Relaxed structures from a DFT study of the reaction Ta-N + HF → Ta-F + H-N of one molecule with one Ta-N bond in amorphous Ta3N5

They can include metastable forms, forms that only their symmetry keeps from distorting, and reference structures, such as a clean host or a free molecule. Many lattices were held, and may come from another functional. Learned potentials proposed many of the starting structures, and made any amorphous part.

A cell of the film after the reaction (1 F, 1 H, 70 N and 42 Ta atoms), relaxed in r2SCAN+rVV10:
114
Lattice="11.496 -0.0152 -0.0199 -0.0121 10.8739 -0.235 -0.017 -0.2345 10.8884" pbc="T T T"
N 4.526 7.43 0.047
N 0.501 0.853 0.196
Ta 2.324 1.881 0.281
N 1.066 3.523 0.41
Ta 2.486 7.859 0.45
H 5.624 4.453 0.476
N 4.481 1.363 0.6
Ta 6.563 1.131 0.889
Ta 10.435 4 0.908
F 3.872 4.661 0.947
Ta 10.172 0.612 1.003
N 8.568 4.71 1.031
N 9.319 9.544 1.127
N 6.934 7.242 1.255
N 0.839 8.413 1.438
Ta 1.923 4.884 1.621
N 3.39 9.415 1.648
Ta 5.136 8.387 1.832
N 5.973 10.145 1.85
N 2.227 0.983 2.018
N 8.392 1.248 2.036
N 0.14 5.542 2.159
Ta 4.123 0.453 2.297
N 2.747 6.657 2.279
Ta 1.283 10.138 2.253
Ta 7.252 5.556 2.38
N 10.723 3.064 2.711
N 10.998 0.128 2.779
N 5.85 1.655 2.84
N 5.476 4.837 2.944
Ta 0.78 7.286 3.144
N 2.276 3.912 3.245
Ta 9.599 9.639 3.173
N 7.852 3.754 3.546
N 10.443 7.958 3.487
Ta 9.181 2.299 3.595
N 5.086 7.433 3.554
N 7.756 9.141 3.799
Ta 3.791 5.808 3.885
N 7.882 6.459 3.931
N 1.503 9.231 3.935
Ta 6.742 0.104 3.976
Ta 5.943 3.226 4.081
Ta 0.052 4.452 4.096
N 3.532 1.071 4.216
N 1.685 6.111 4.552
N 8.653 0.604 4.736
N 10.387 5.762 4.693
N 5.418 9.865 4.669
Ta 6.499 8.055 4.798
Ta 2.548 2.63 4.882
N 4.236 3.998 5.09
N 10.572 9.736 5.184
N 9.928 3.24 5.329
Ta 8.418 5.091 5.275
N 6.064 1.499 5.407
N 0.91 1.176 5.456
Ta 10.218 7.641 5.563
Ta 1.015 10.087 5.636
N 3.948 6.46 5.841
Ta 4.348 0.349 5.881
N 6.882 3.831 5.95
N 1.084 3.92 5.85
N 6.723 6.264 6.064
Ta 9.113 10.615 6.238
N 0.442 7.732 6.353
N 2.965 9.938 6.414
Ta 11.327 2.426 6.451
Ta 1.813 5.978 6.548
N 3.2 2.074 6.612
Ta 5.242 4.891 6.66
N 8.751 8.64 6.694
N 9.254 6.109 6.851
N 6.11 8.647 6.851
Ta 6.701 2.248 7.23
Ta 4.342 7.665 7.385
Ta 7.618 7.209 7.542
N 10.188 0.971 7.553
N 7.574 0.351 7.7
N 2.479 7.566 7.831
N 0.628 9.935 7.78
N 5.078 0.727 7.943
N 5.356 3.45 8.025
N 2.842 4.79 7.988
N 0.408 5.826 8.076
N 8.251 2.958 8.343
Ta 3.802 2.208 8.352
N 0.554 2.586 8.39
N 5.145 6.223 8.39
Ta 2.747 9.895 8.431
Ta 6.215 9.938 8.412
Ta 0.604 8.008 8.493
Ta 10.03 5.882 8.75
N 4.479 9.19 8.891
Ta 0.161 0.699 9.107
N 7.951 5.78 9.13
N 2.391 0.796 9.326
Ta 1.147 4.213 9.312
N 7.187 8.229 9.288
Ta 8.531 1.216 9.389
N 10.267 7.683 9.395
N 9.896 10.549 9.618
Ta 3.863 5.115 9.734
N 3.079 3.248 9.908
N 1.767 8.787 9.882
N 10.656 4.605 10.023
Ta 7.818 3.988 10.063
N 7.343 10.549 10.127
Ta 8.891 9.021 10.208
Ta 6.344 6.722 10.358
N 7.029 2.22 10.497
N 5.932 4.679 10.505
N 2.12 5.809 10.5
N 9.787 2.15 10.721

A cell of the film after the reaction (1 F, 1 H, 70 N and 42 Ta atoms), relaxed in r2SCAN+rVV10:
114
Lattice="11.4739 -0.0054 -0.1285 -0.0057 10.9407 -0.2157 -0.1286 -0.2214 11.2567" pbc="T T T"
Ta 4.043 4.364 -0.072
N 1.305 8.018 -0.136
Ta 6.967 5.051 0.065
N 3.862 7.208 0.226
N 10.645 3.249 0.486
Ta 2.308 1.655 0.581
Ta 11.048 8.583 0.596
N 10.103 10.397 0.764
N 6.456 0.609 0.938
N 9.927 7.04 0.91
N 5.76 8.772 0.881
N 7.555 3.345 0.959
N 2.662 3.51 1.047
N 7.156 6.699 1.017
H 9.15 10.293 1.138
Ta 10.86 1.409 1.156
Ta 10.985 5.096 1.157
N 5.089 5.034 1.436
N 3.499 0.427 1.468
N 1.279 5.934 1.512
Ta 2.393 7.546 1.527
Ta 5.244 10.452 1.69
N 1.029 1.18 2.236
Ta 5.363 7.094 2.195
N 0.827 8.962 2.334
N 3.555 9.032 2.474
Ta 2.072 10.507 2.58
N 9.522 1.626 2.682
N 9.51 4.938 2.708
Ta 8.443 6.832 2.669
Ta 8.414 3.191 2.763
N 0.399 4.046 2.804
Ta 2.262 4.639 2.793
N 3.462 6.456 2.979
Ta 5.392 4.092 3.225
N 7.713 8.456 3.324
N 6.678 5.832 3.362
N 6.618 2.592 3.509
N 3.671 3.294 3.551
N 5.773 10.627 3.569
N 10.196 7.519 3.84
N 5.339 7.775 4.236
Ta 10.846 4.282 4.317
Ta 3.41 8.319 4.344
Ta 0.098 8.764 4.371
N 2.044 10.28 4.462
N 10.484 10.417 4.482
Ta 10.066 1.407 4.678
N 9.042 3.314 4.788
N 1.942 4.69 4.787
Ta 6.773 9.252 4.829
Ta 5.931 1.343 4.913
N 1.712 7.518 4.916
N 0.138 2.482 5.063
N 5.122 4.66 5.098
N 8.154 5.934 5.438
Ta 6.191 6.275 5.402
N 4.063 1.639 5.623
Ta 3.48 3.73 5.667
N 11.042 5.524 5.807
Ta 9.674 7.008 5.846
N 4.024 9.35 5.916
N 7.057 0.122 6.017
N 8.535 8.778 6.002
Ta 1.657 6.031 6.17
Ta 3.073 0.14 6.264
N 6.836 2.554 6.287
N 11.256 8.556 6.287
Ta 9.945 10.148 6.469
N 9.81 1.25 6.647
Ta 7.941 4.043 6.558
N 3.53 5.811 6.717
N 6.2 8.111 6.652
Ta 0.386 2.325 7.075
N 1.656 3.826 7.173
N 1.459 0.76 7.257
N 6.483 5.288 7.268
Ta 7.785 1.286 7.602
N 4.322 3.328 7.798
Ta 4.621 8.967 7.804
N 9.615 7.078 7.923
Ta 7.651 8.537 8.02
N 8.603 3.153 8.097
Ta 4.791 5.201 8.147
N 8.554 10.335 8.074
N 3.81 -0.043 8.211
N 1.072 6.507 8.246
N 11.099 10.34 8.229
Ta 0.072 8.294 8.396
N 11.265 2.924 8.688
N 4.238 7.339 8.816
Ta 4.497 1.761 8.919
Ta 0.987 4.646 8.937
N 1.931 9.005 8.886
N 6.413 1.24 8.998
N 6.041 9.215 9.082
Ta 1.571 -0.001 9.156
N 7.568 7.311 9.662
N 2.655 5.012 9.821
Ta 9.346 6.577 9.81
Ta 9.791 10.563 9.813
Ta 9.749 3.344 9.856
Ta 2.532 7.114 9.859
N 10.378 8.46 9.924
N 2.716 1.539 9.958
N 5.465 5.448 10.065
N 8.41 4.799 10.185
N 10.964 5.11 10.179
N 9.005 1.407 10.381
Ta 5.737 7.609 10.393
F 8.1 9.824 10.472
N 5.12 2.708 10.695
N 0.436 0.419 10.877
Ta 6.916 1.619 10.979

A cell of the film with the gas or its products, at a minimum along the reaction's path (1 F, 1 H, 70 N and 42 Ta atoms), relaxed in r2SCAN+rVV10:
114
Lattice="11.1977 0.3115 -0.0733 0.3127 11.1717 0.2316 -0.0742 0.232 11.2453" pbc="T T T"
N 9.513 4.01 0.079
Ta 9.104 6.08 0.224
N 5.829 2.758 0.307
Ta 3.881 8.345 0.335
Ta 3.297 4.982 0.519
N 0.708 2.759 0.587
N 7.189 5.261 0.557
Ta 7.91 0.376 0.702
N 6.749 10.212 0.932
N 10.883 7.147 1.049
Ta 11.443 11.214 1.077
N 1.62 0.492 1.264
N 3.668 6.627 1.431
N 8.184 7.553 1.359
N 9.745 1.31 1.486
Ta 10.398 3.505 1.902
N 3.743 3.729 1.909
Ta 9.663 8.668 1.918
Ta 2.293 2.402 1.985
Ta 5.139 10.553 2.025
N 0.456 9.263 2.133
N 4.064 1.159 2.241
Ta 5.563 2.595 2.202
N 3.705 9.123 2.22
N 7.179 1.365 2.292
N 9.437 5.24 2.376
N 0.88 4.14 2.706
Ta 7.489 5.907 2.783
N 6.451 4.23 2.968
Ta 0.273 6.02 3.06
N 9.011 10.206 3.074
Ta 1.98 9.206 3.316
Ta 9.014 1.055 3.409
Ta 4.067 6.782 3.542
N 6.105 7.266 3.451
N 10.43 2.544 3.636
N 1.856 7.186 3.605
N 9.898 7.67 3.662
N 2.231 2.164 3.905
N 5.443 10.416 3.991
Ta 3.706 0.868 4.323
N 3.785 5.207 4.47
N 5.295 2.209 4.645
N 2.479 10.664 4.586
N 8.122 2.182 4.712
Ta 0.662 3.334 4.73
Ta 9.62 9.378 4.747
N 7.904 5.439 4.772
Ta 6.001 8.793 4.822
Ta 6.844 3.656 4.853
N 0.33 5.482 4.955
N 0.534 8.944 4.965
N 4.15 8.019 5.133
N 10.208 11.335 5.286
Ta 9.608 5.796 5.731
N 7.935 9.087 5.659
Ta 1.202 7.231 5.862
N 10.2 3.97 5.991
Ta 1.034 10.55 6.004
Ta 9.527 2.114 6.128
N 0.533 1.494 6.152
N 1.937 3.715 6.216
N 3.497 1.054 6.334
N 5.558 4.232 6.339
Ta 3.53 4.816 6.338
Ta 5.066 2.1 6.735
N 10.662 7.486 6.665
N 5.605 9.213 6.821
N 6.565 0.687 6.88
N 7.766 3.19 6.974
N 2.724 6.438 6.993
N 2.204 8.928 7.041
Ta 2.022 2.096 7.318
Ta 4.08 8.037 7.251
N 8.63 6.066 7.426
Ta 7.255 10.023 7.398
Ta 6.872 5.179 7.543
N 9.148 0.981 7.843
N 3.742 3.313 7.92
N 0.404 10.47 7.883
N 5.617 6.572 8.101
Ta 7.485 1.881 8.377
Ta 9.657 7.51 8.45
N 8.81 9.32 8.598
N 2.5 0.359 8.722
H 0.072 2.002 8.773
N 5.433 1.592 8.867
F 9.804 3.696 8.871
Ta 1.869 9.523 8.934
N 3.932 9.07 9.046
N 0.929 2.492 9.085
Ta 10.246 10.667 9.149
N 6.774 4.177 9.248
N 11.271 8.666 9.201
N 6.53 10.118 9.336
Ta 4.676 10.856 9.509
Ta 4.571 3.217 9.756
N 10.372 6.212 9.821
N 8.008 7.239 9.929
Ta 11.204 4.279 10.186
Ta 6.079 6.417 10.2
N 4.488 5.213 10.342
N 7.939 1.729 10.387
Ta 1.919 1.169 10.488
N 0.538 11.065 10.475
N 1.533 5.31 10.701
Ta 0.689 7.082 10.737
Ta 7.499 9.131 10.672
N 3.116 2.652 10.83
N 2.091 8.452 10.755
Ta 7.479 3.67 10.931
N 5.661 8.062 11.02
N 4.086 10.781 11.319
N 9.276 10.168 11.381

A cell of the film after the reaction (1 F, 1 H, 70 N and 42 Ta atoms), relaxed in r2SCAN+rVV10:
114
Lattice="11.1977 0.3115 -0.0733 0.3127 11.1717 0.2316 -0.0742 0.232 11.2453" pbc="T T T"
N 9.513 4.029 0.102
Ta 9.093 6.103 0.202
N 5.821 2.772 0.319
Ta 3.874 8.347 0.342
N 0.698 2.685 0.544
Ta 3.289 4.984 0.528
N 7.202 5.272 0.574
Ta 7.906 0.378 0.713
N 6.751 10.216 0.939
N 10.903 7.178 1.027
Ta 11.448 11.229 1.085
N 1.639 0.471 1.275
N 3.649 6.627 1.446
N 8.207 7.542 1.36
N 9.742 1.318 1.492
Ta 10.428 3.416 1.854
N 3.738 3.722 1.906
Ta 9.669 8.704 1.914
Ta 2.302 2.383 1.983
Ta 5.134 10.551 2.027
N 0.439 9.264 2.121
N 4.077 1.157 2.249
Ta 5.56 2.604 2.221
N 3.694 9.131 2.225
N 7.18 1.384 2.295
N 9.538 5.246 2.407
N 0.9 4.083 2.663
Ta 7.433 5.966 2.797
Ta 11.246 6.186 2.894
N 6.426 4.264 2.967
N 8.998 10.231 3.064
Ta 1.969 9.209 3.307
Ta 9.004 1.073 3.426
N 6.098 7.283 3.404
N 10.437 2.54 3.64
Ta 3.988 6.752 3.571
N 9.873 7.701 3.646
N 1.926 7.258 3.736
N 2.243 2.146 3.906
N 5.432 10.403 4
Ta 3.722 0.852 4.336
N 3.732 5.149 4.448
N 5.305 2.222 4.642
N 2.496 10.641 4.602
N 8.125 2.215 4.719
Ta 0.682 3.323 4.717
N 7.928 5.457 4.73
Ta 9.602 9.392 4.743
Ta 6.846 3.688 4.846
Ta 6.021 8.783 4.823
N 0.334 5.477 4.893
N 0.484 8.957 4.991
N 4.274 7.901 5.218
N 10.186 11.355 5.293
Ta 9.63 5.786 5.726
N 7.93 9.072 5.672
Ta 1.234 7.222 5.818
N 10.218 3.969 6.003
Ta 1.042 10.531 6.004
N 0.539 1.485 6.144
Ta 9.537 2.117 6.133
N 1.921 3.712 6.23
N 3.518 1.059 6.338
N 5.562 4.276 6.327
Ta 3.515 4.818 6.335
N 10.665 7.445 6.645
Ta 5.079 2.121 6.735
N 5.59 9.277 6.826
N 6.587 0.714 6.884
N 7.75 3.216 6.978
N 2.71 6.43 7
N 2.222 8.899 7.031
Ta 2.019 2.084 7.309
Ta 4.162 7.99 7.288
N 8.604 6.075 7.405
Ta 7.254 10.044 7.399
Ta 6.87 5.179 7.564
N 9.162 1.002 7.856
N 3.754 3.326 7.912
N 0.425 10.485 7.888
N 5.606 6.592 8.123
Ta 7.494 1.902 8.385
Ta 9.662 7.512 8.411
N 8.818 9.321 8.58
N 2.498 0.362 8.727
H 0.065 2.002 8.76
N 5.443 1.605 8.871
F 9.768 3.688 8.886
Ta 1.882 9.487 8.89
N 0.919 2.502 9.065
N 3.953 9.072 9.059
Ta 10.259 10.666 9.145
N 11.276 8.666 9.184
N 6.769 4.184 9.269
N 6.541 10.138 9.342
Ta 4.668 10.855 9.513
Ta 4.571 3.218 9.755
N 10.369 6.21 9.797
N 8.002 7.243 9.922
Ta 11.191 4.276 10.171
Ta 6.073 6.422 10.233
N 7.938 1.739 10.402
N 4.486 5.218 10.355
Ta 1.901 1.177 10.482
N 0.512 11.096 10.486
N 1.518 5.281 10.715
Ta 0.693 7.073 10.714
N 2.101 8.432 10.732
Ta 7.498 9.142 10.669
N 3.12 2.644 10.829
Ta 7.469 3.667 10.951
N 5.663 8.07 11.041
N 4.093 10.772 11.326
N 9.265 10.174 11.369

A cell of the film after the reaction (1 F, 1 H, 70 N and 42 Ta atoms), relaxed in r2SCAN+rVV10:
114
Lattice="11.1977 0.3115 -0.0733 0.3127 11.1717 0.2316 -0.0742 0.232 11.2453" pbc="T T T"
Ta 9.081 6.031 0.097
N 9.375 9.915 0.142
N 0.617 2.607 0.42
N 5.721 2.75 0.365
Ta 3.994 8.383 0.354
N 7.16 5.235 0.61
Ta 3.289 5.177 0.651
Ta 7.933 0.284 0.784
N 10.701 7.172 0.856
N 6.806 10.128 1.06
Ta 11.432 11.077 1.106
N 1.567 0.452 1.231
N 8.138 7.512 1.281
N 9.749 1.223 1.516
N 4.151 6.651 1.5
Ta 10.33 3.3 1.725
F 1.716 6.163 1.82
Ta 2.219 2.286 1.865
Ta 9.61 8.621 1.899
N 3.669 3.797 1.999
Ta 5.185 10.5 2.12
N 4.069 1.121 2.236
N 9.474 5.16 2.209
N 0.475 9.128 2.157
Ta 5.572 2.521 2.252
N 3.73 9.094 2.305
N 7.177 1.369 2.353
N 0.783 3.888 2.543
Ta 7.443 5.993 2.695
Ta 11.183 6.057 2.711
N 6.369 4.271 2.901
H 3.644 4.246 2.956
N 9.039 10.227 3.058
Ta 2.019 9.194 3.386
Ta 8.949 1.101 3.507
N 6.286 7.385 3.498
N 10.283 2.585 3.583
N 9.8 7.616 3.62
Ta 4.194 6.85 3.662
N 2.167 2.097 3.793
N 2.263 7.408 4.121
N 5.425 10.423 4.122
Ta 3.666 0.844 4.328
N 3.987 5.166 4.436
N 5.201 2.243 4.62
Ta 0.605 3.277 4.63
N 7.974 5.37 4.62
N 2.445 10.649 4.635
Ta 6.806 3.758 4.742
N 0.301 5.423 4.668
Ta 9.657 9.365 4.716
N 8.066 2.266 4.884
Ta 6.175 8.851 4.941
N 0.456 8.965 5.063
N 10.155 11.39 5.308
N 4.575 7.807 5.402
Ta 9.676 5.809 5.61
N 8.067 9.145 5.787
N 10.226 4.02 6.02
Ta 1.362 7.328 5.966
Ta 0.904 10.681 5.994
N 0.48 1.56 6.079
N 1.97 3.734 6.053
N 3.421 1.066 6.33
Ta 9.472 2.204 6.286
Ta 3.578 4.772 6.326
N 5.704 4.161 6.404
N 10.731 7.325 6.643
Ta 5.024 2.067 6.706
N 6.51 0.774 6.856
N 2.824 6.368 7.025
N 5.733 9.283 6.974
N 2.295 8.791 7.106
Ta 1.978 2.208 7.307
N 8.555 6.102 7.281
Ta 4.309 7.938 7.379
N 8.132 3.198 7.469
Ta 7.342 10.125 7.497
Ta 6.915 5.1 7.641
N 8.99 0.708 7.864
N 3.683 3.337 7.915
N 0.471 10.458 7.876
N 5.632 6.523 8.18
Ta 9.634 7.407 8.337
Ta 7.446 1.735 8.523
N 8.79 9.194 8.727
N 2.458 0.433 8.777
N 5.36 1.65 8.899
N 0.816 2.66 8.947
Ta 1.966 9.481 8.904
N 11.326 8.639 9.149
N 4.024 9.191 9.062
Ta 10.289 10.526 9.159
N 6.654 4.202 9.372
N 6.618 10.316 9.437
Ta 4.678 10.957 9.607
N 10.387 6.145 9.668
Ta 4.467 3.197 9.863
N 7.96 7.116 9.867
Ta 0.115 4.021 10.178
Ta 1.574 1.331 10.305
Ta 6.005 6.356 10.269
N 4.374 5.199 10.396
N 7.859 1.694 10.498
N 0.514 10.958 10.491
Ta 7.537 9.072 10.627
N 1.548 5.278 10.673
Ta 0.674 7.076 10.663
N 2.245 8.237 10.733
N 3.09 2.49 10.943
N 5.722 8.108 10.915
Ta 7.402 3.643 10.996
N 9.401 4.19 11.094
N 4.261 10.651 11.43

A cell of the film with the gas or its products, at a minimum along the reaction's path (1 F, 1 H, 70 N and 42 Ta atoms), relaxed in r2SCAN+rVV10:
114
Lattice="11.1977 0.3115 -0.0733 0.3127 11.1717 0.2316 -0.0742 0.232 11.2453" pbc="T T T"
N 9.68 4.014 0.102
Ta 9.024 6.12 0.2
N 4.447 10.269 0.232
N 5.847 2.67 0.257
Ta 3.906 8.301 0.345
N 1.07 2.886 0.52
Ta 8.054 0.429 0.685
Ta 2.989 5.029 0.749
N 7.166 5.132 0.701
N 10.342 7.611 0.806
Ta 11.481 10.776 1.034
N 1.536 0.321 1.143
N 7.043 10.02 1.113
N 9.906 0.929 1.329
N 7.747 7.458 1.322
N 0.911 5.602 1.425
N 3.808 6.553 1.549
N 3.727 3.558 1.764
Ta 10.778 4.189 1.832
Ta 8.985 8.797 1.777
Ta 2.479 1.997 1.873
N 7.434 1.699 2.128
Ta 5.329 10.347 2.094
N 4.239 0.964 2.203
Ta 5.554 2.589 2.151
N 9.439 5.482 2.291
N 0.595 8.923 2.324
N 3.843 8.996 2.313
Ta 7.438 5.905 2.723
Ta 0.182 6.905 2.813
N 6.29 4.254 2.984
N 8.895 10.468 3.038
F 1.38 3.932 3.112
N 10.539 2.794 3.193
Ta 9.175 1.27 3.276
Ta 2.217 9.134 3.425
N 9.581 7.898 3.477
Ta 4.155 6.74 3.636
N 6.181 7.232 3.628
N 2.252 1.766 3.766
N 2.058 7.26 3.897
N 5.528 10.332 4.098
Ta 3.83 0.685 4.376
N 3.946 5.129 4.516
N 5.284 2.123 4.608
H 1.018 5.253 4.587
N 0.154 5.806 4.602
Ta 9.544 9.576 4.628
N 8.02 5.257 4.664
N 8.234 2.273 4.75
Ta 0.74 2.746 4.785
Ta 6.826 3.652 4.755
N 2.56 10.47 4.783
Ta 6.086 8.714 4.984
N 10.267 11.49 5.15
N 0.29 8.824 5.165
N 4.25 7.998 5.275
Ta 9.697 5.6 5.696
N 8.015 9.214 5.718
N 10.305 3.835 5.943
N 1.956 3.694 5.996
N 0.597 1.353 6.12
Ta 1.207 7.237 6.052
Ta 0.988 10.42 6.072
N 3.456 1.02 6.336
Ta 9.449 2.015 6.264
N 5.671 4.091 6.39
Ta 3.571 4.749 6.364
Ta 5.045 2.04 6.702
N 6.441 0.687 6.799
N 10.847 6.984 6.927
N 2.798 6.371 7.008
N 5.76 9.012 7.001
N 2.155 8.838 7.118
N 8.073 3.1 7.339
N 8.495 6.103 7.272
Ta 4.08 7.995 7.308
Ta 2.067 2.154 7.438
Ta 7.301 10.057 7.44
Ta 6.866 5.091 7.628
N 8.856 0.551 7.748
N 3.641 3.289 7.931
N 0.317 10.378 7.893
N 5.513 6.405 8.169
Ta 7.438 1.69 8.456
Ta 9.572 7.325 8.459
N 2.313 0.431 8.734
N 8.637 9.114 8.688
N 5.409 1.682 8.846
N 0.756 2.687 8.978
N 3.887 9.277 9.004
Ta 1.833 9.577 9.014
N 11.164 8.622 9.246
Ta 10.133 10.422 9.197
N 6.863 4.316 9.417
N 6.445 10.311 9.377
Ta 4.572 11.039 9.66
N 10.32 6.135 9.842
Ta 4.51 3.101 9.943
N 7.891 7.106 9.927
Ta 0.28 4.124 10.217
Ta 5.877 6.181 10.214
Ta 1.426 1.333 10.346
N 1.676 5.454 10.256
N 8.047 1.763 10.358
N 0.507 10.898 10.409
N 4.293 5.075 10.528
Ta 7.346 9.036 10.503
N 3.283 1.911 10.71
Ta 0.6 7.086 10.794
N 5.569 7.969 10.848
N 2.068 8.42 10.812
Ta 7.593 3.659 11.046
N 9.247 10.149 11.198

A cell of the film after the reaction (1 F, 1 H, 70 N and 42 Ta atoms), relaxed in r2SCAN+rVV10:
114
Lattice="11.1977 0.3115 -0.0733 0.3127 11.1717 0.2316 -0.0742 0.232 11.2453" pbc="T T T"
N 9.686 4.013 0.115
Ta 9.027 6.119 0.21
N 4.452 10.267 0.231
N 5.843 2.675 0.258
Ta 3.907 8.299 0.341
N 1.083 2.894 0.527
Ta 8.064 0.432 0.678
N 7.175 5.128 0.712
Ta 2.986 5.024 0.75
N 10.341 7.621 0.809
N 1.543 0.31 1.13
N 7.05 10.019 1.112
Ta 0.288 10.458 1.104
N 9.915 0.927 1.318
N 7.744 7.455 1.327
N 0.907 5.608 1.42
N 3.804 6.55 1.547
Ta 2.499 1.982 1.843
N 3.731 3.557 1.772
Ta 10.788 4.197 1.838
Ta 8.974 8.804 1.773
N 7.451 1.724 2.104
Ta 5.337 10.341 2.09
N 4.256 0.96 2.195
Ta 5.56 2.594 2.157
N 9.451 5.492 2.301
N 0.598 8.928 2.335
N 3.851 8.99 2.309
Ta 7.443 5.906 2.732
Ta 11.37 7.228 2.739
N 6.291 4.258 2.995
N 8.891 10.483 3.029
N 10.549 2.79 3.189
F 1.361 3.985 3.158
Ta 9.182 1.276 3.267
Ta 2.23 9.129 3.422
N 9.574 7.915 3.469
Ta 4.151 6.736 3.633
N 6.18 7.229 3.632
N 2.257 1.77 3.741
N 2.055 7.258 3.894
N 5.527 10.331 4.097
Ta 3.835 0.686 4.37
N 3.939 5.127 4.513
N 11.327 6.158 4.549
N 5.285 2.123 4.602
H 0.966 5.255 4.58
Ta 9.538 9.587 4.623
N 8.235 2.268 4.74
N 8.028 5.254 4.669
Ta 0.756 2.721 4.77
Ta 6.834 3.654 4.762
N 2.556 10.472 4.777
Ta 6.082 8.711 4.983
N 10.27 11.494 5.142
N 0.267 8.811 5.192
N 4.243 8.002 5.269
Ta 9.7 5.586 5.719
N 8.01 9.223 5.711
N 10.313 3.823 5.94
N 1.947 3.69 5.997
N 0.604 1.34 6.118
Ta 1.192 7.224 6.058
Ta 0.992 10.407 6.074
N 3.456 1.022 6.328
Ta 9.452 2.008 6.255
N 5.665 4.093 6.389
Ta 3.564 4.746 6.36
Ta 5.042 2.041 6.702
N 6.436 0.687 6.797
N 2.799 6.371 7.005
N 10.863 6.944 6.964
N 5.76 9.001 7.002
N 2.158 8.844 7.116
N 8.064 3.102 7.322
N 8.482 6.116 7.275
Ta 4.07 7.996 7.302
Ta 2.063 2.157 7.434
Ta 7.296 10.056 7.437
Ta 6.863 5.088 7.632
N 8.855 0.556 7.742
N 3.638 3.287 7.93
N 0.317 10.378 7.895
N 5.512 6.399 8.179
Ta 7.437 1.697 8.449
Ta 9.568 7.32 8.469
N 2.316 0.432 8.735
N 8.635 9.112 8.681
N 5.407 1.682 8.845
N 0.755 2.688 8.979
N 3.883 9.272 9.009
Ta 1.828 9.575 9.016
N 11.161 8.62 9.247
Ta 10.128 10.421 9.192
N 6.874 4.316 9.422
N 6.445 10.31 9.373
Ta 4.574 11.033 9.659
Ta 4.509 3.098 9.947
N 10.32 6.133 9.854
N 7.896 7.107 9.934
Ta 0.285 4.127 10.222
Ta 5.879 6.178 10.215
Ta 1.423 1.326 10.334
N 1.678 5.456 10.255
N 8.05 1.765 10.35
N 0.503 10.896 10.404
N 4.294 5.072 10.533
Ta 7.348 9.035 10.498
N 3.281 1.913 10.721
Ta 0.601 7.087 10.799
N 5.57 7.966 10.849
N 2.062 8.427 10.819
Ta 7.596 3.653 11.057
N 9.242 10.147 11.185

A cell of the film after the reaction (1 F, 1 H, 70 N and 42 Ta atoms), relaxed in r2SCAN+rVV10:
114
Lattice="11.4739 -0.0054 -0.1285 -0.0057 10.9407 -0.2157 -0.1286 -0.2214 11.2567" pbc="T T T"
N 1.294 8.019 -0.136
Ta 4.022 4.276 -0.041
Ta 6.949 5.023 0.065
N 3.85 7.241 0.275
N 10.048 10.37 0.522
Ta 2.22 1.571 0.564
N 10.577 3.226 0.577
Ta 11.003 8.643 0.603
N 6.385 0.542 0.895
N 9.911 7.039 0.932
N 7.558 3.308 0.969
N 7.096 6.691 1.014
N 5.722 8.78 0.958
N 2.612 3.426 1.056
Ta 10.599 1.317 1.201
Ta 10.994 5.095 1.194
N 5.053 5.005 1.44
N 1.309 5.899 1.505
Ta 2.332 7.573 1.547
N 3.411 0.389 1.568
Ta 5.203 10.445 1.764
N 0.855 1.003 2.068
Ta 5.321 7.081 2.223
N 0.766 8.978 2.339
Ta 8.467 6.8 2.632
N 3.487 9.015 2.572
Ta 8.428 3.184 2.743
N 9.468 4.924 2.714
Ta 2.014 10.561 2.718
N 9.457 1.554 2.776
Ta 2.271 4.612 2.826
N 0.377 4.098 2.9
N 3.457 6.419 3.003
Ta 5.428 4.094 3.216
N 7.784 8.459 3.325
N 6.68 5.855 3.362
N 6.634 2.57 3.457
N 3.727 3.307 3.517
N 5.801 10.61 3.656
N 10.164 7.43 3.866
N 5.361 7.791 4.245
F 2.205 1.17 4.295
Ta 10.744 4.231 4.375
Ta 3.341 8.179 4.408
Ta 0.117 8.65 4.419
H 3.987 1.618 4.487
N 1.991 9.832 4.585
N 10.54 10.404 4.552
Ta 9.897 1.327 4.826
N 8.912 3.295 4.826
N 2.032 4.56 4.837
Ta 6.886 9.212 4.776
Ta 6.315 1.323 4.89
N 1.619 7.281 4.862
N -0.03 2.478 5.138
N 5.216 4.61 5.115
Ta 6.177 6.283 5.424
N 4.308 1.569 5.477
N 8.109 5.882 5.499
N 7.749 0.222 5.726
Ta 3.576 3.708 5.713
N 11.027 5.441 5.852
Ta 9.66 6.928 5.889
N 3.983 9.267 5.961
Ta 3.057 0.061 6.107
N 8.537 8.682 6.052
Ta 1.652 5.897 6.21
N 11.215 8.445 6.299
N 6.758 2.461 6.5
Ta 9.933 10.074 6.472
Ta 7.847 4.018 6.614
N 3.581 5.793 6.705
N 6.218 8.143 6.687
N 9.943 1.232 6.838
Ta 0.386 2.298 7.094
N 1.558 0.785 7.178
N 1.656 3.828 7.219
N 6.456 5.291 7.342
Ta 7.936 1.292 7.678
N 4.32 3.281 7.769
Ta 4.651 8.945 7.826
N 9.58 7.013 7.958
N 3.879 -0.007 8.072
N 8.643 3.156 8.118
Ta 7.696 8.495 8.068
N 11.259 10.262 8.101
Ta 4.763 5.185 8.199
N 8.608 10.26 8.198
N 1.1 6.455 8.262
Ta 0.159 8.268 8.397
N 11.297 2.907 8.743
N 4.277 7.308 8.843
N 2.055 8.964 8.849
Ta 4.569 1.723 8.889
N 6.485 1.175 9.022
Ta 1.015 4.615 8.983
Ta 1.728 -0.025 9.051
N 6.07 9.208 9.153
N 2.712 4.983 9.834
Ta 9.365 6.541 9.842
N 7.63 7.379 9.795
Ta 10.094 10.576 9.764
Ta 9.791 3.331 9.923
Ta 2.575 7.102 9.906
N 10.424 8.465 9.873
N 2.866 1.447 10.002
N 5.47 5.463 10.096
N 8.405 4.779 10.189
N 10.974 5.078 10.242
N 9.034 1.317 10.415
Ta 5.76 7.606 10.461
N 0.503 0.438 10.654
N 5.197 2.734 10.669
Ta 6.928 1.574 10.987
